Relaxed structures: Im-3m W(111) on Im-3m Nb(111)

1 cell of W(111) on 1 of Nb(111), with [01-1] along [10-1]; the film is strained by +4.3% and +4.3% in the plane and −2.5% along its normal. The learned potential PET-MAD placed the film on the substrate, for up to three pairs of terminations. DFT then relaxed up to 6 Å on each side of the interface, with the rest of the substrate held and the rest of the film rigid, and the same atoms of each slab alone.

The interface (Nb13W13), relaxed in r2SCAN+rVV10:
26
Lattice="4.6588 0 0 -2.3294 4.0346 0 0 0 35.84" pbc="T T F"
Nb 4.655 0.001 6.72
Nb 2.33 1.345 7.414
Nb 0.002 2.69 8.225
Nb 4.656 0.001 9.287
Nb 2.326 1.345 10.202
Nb -0.001 2.69 11.161
Nb 0 0 12.105
Nb 2.317 1.352 13.025
Nb -0.028 2.706 14.003
Nb 4.622 0.021 14.959
Nb 2.281 1.372 15.912
Nb -0.055 2.72 16.844
Nb 4.601 0.032 17.776
W 2.271 1.378 18.689
W -0.057 2.721 19.575
W 4.607 0.029 20.473
W 2.284 1.37 21.339
W -0.043 2.713 22.225
W 4.621 0.021 23.089
W 2.295 1.364 23.986
W -0.033 2.71 24.904
W 4.628 0.021 25.778
W 2.3 1.366 26.658
W -0.025 2.711 27.64
W 4.634 0.024 28.368
W 2.302 1.367 29.075

The strained slab of Im-3m W(111) alone (W13), relaxed in r2SCAN+rVV10:
13
Lattice="4.6588 0 0 -2.3294 4.0346 0 0 0 24" pbc="T T F"
W 2.316 1.351 6.927
W -0.001 2.688 7.627
W 4.652 0.002 8.3
W 2.318 1.35 9.346
W -0.007 2.692 10.192
W 4.645 0.007 11.053
W 2.314 1.351 11.992
W -0.013 2.697 12.91
W 4.648 0.008 13.784
W 2.319 1.353 14.664
W -0.005 2.699 15.646
W -0.005 0.012 16.374
W 2.322 1.354 17.08
